Relaxed point defects in Ru2Ge3 (Pbcn)

Each is one defect in a periodic cell, named by the atoms that it adds and removes. Nearby atoms may have rearranged, and its site needn't be the most stable one. Unless it was free, the lattice is the bulk crystal's, which may come from another functional.

One interstitial Co atom (CoGe48Ru32, net moment 0.7 μB), relaxed in LDA with the lattice free:
81
Lattice="-0.0158 9.1835 5.676 0.0192 -9.1905 5.6874 11.3461 -0.0181 -5.6783" pbc="T T T"
Ru 11.306 0.094 -4.205
Ge 10.508 2.413 -3.315
Ge 9.35 -0.198 -2.649
Ge 6.519 1.234 -2.379
Ge 10.057 -3.739 -2.288
Ru 5.61 -0.944 -1.556
Ru 8.551 -2.122 -1.467
Ru 11.319 -5.667 -1.357
Ru 8.514 2.217 -1.412
Ru 11.312 3.535 -1.36
Ge 7.233 -4.014 -0.638
Ge 4.373 0.964 -0.588
Ge 10.507 1.203 -0.495
Ge 7.697 -0.116 -0.281
Ge 1.964 -0.684 0.151
Ge 9.352 3.819 0.212
Ge 9.403 -5.451 0.272
Co 6.717 -2.114 0.344
Ge 4.564 -1.99 0.435
Ge 10.038 -1.858 0.548
Ge 6.505 2.44 0.485
Ge 10.045 7.323 0.577
Ru 8.536 -7.768 1.425
Ru 5.686 -4.54 1.374
Ru 8.569 -3.515 1.425
Ru 2.818 -3.221 1.435
Ru 5.652 0.201 1.351
Ru 2.811 1.164 1.416
Ru 8.5 1.424 1.42
Ru 5.621 4.707 1.372
Ru 8.504 5.73 1.422
Ru 11.291 0.082 1.474
Ge 4.357 -6.405 2.28
Ge 0.885 -2.13 2.344
Ge 10.493 2.423 2.34
Ge 4.386 2.719 2.267
Ge 6.938 7.314 2.27
Ge 6.975 -1.89 2.453
Ge 7.676 3.753 2.548
Ge 7.693 -5.395 2.637
Ge 3.676 -0.714 2.668
Ge 1.99 -4.762 3.085
Ge 9.327 -0.188 3.059
Ge 2.012 4.431 3.07
Ge 4.785 -3.394 3.294
Ge 6.529 1.181 3.342
Ge 10.048 -3.713 3.417
Ge 1.31 0.901 3.402
Ge 4.832 5.804 3.374
Ru 5.716 -5.639 4.213
Ru 5.615 -1.039 4.237
Ru 5.708 3.5 4.196
Ru 2.833 -6.673 4.262
Ru 2.831 -2.353 4.264
Ru 8.522 -2.106 4.306
Ru 0.038 -1.04 4.308
Ru 8.512 2.204 4.252
Ru 2.837 2.506 4.258
Ru 2.813 6.839 4.258
Ge 7.002 -3.735 5.133
Ge 4.366 0.915 5.131
Ge 0.859 -3.378 5.2
Ge 10.491 1.182 5.182
Ge 0.854 5.806 5.19
Ge 3.684 -4.758 5.473
Ge 7.674 -0.187 5.488
Ge 3.712 4.406 5.475
Ge 1.991 -0.759 5.895
Ge 4.818 -2.168 6.185
Ge 6.503 2.406 6.192
Ge 1.332 2.795 6.238
Ge 1.338 -6.398 6.253
Ru 5.702 0.097 7.033
Ru 2.836 -3.17 7.114
Ru 2.821 1.158 7.098
Ru 0.06 -4.488 7.171
Ru 0.029 4.701 7.151
Ge 0.845 -2.15 8.018
Ge 3.653 -0.784 8.268
Ge 1.296 0.903 9.063
Ru 0.029 -1.048 9.991
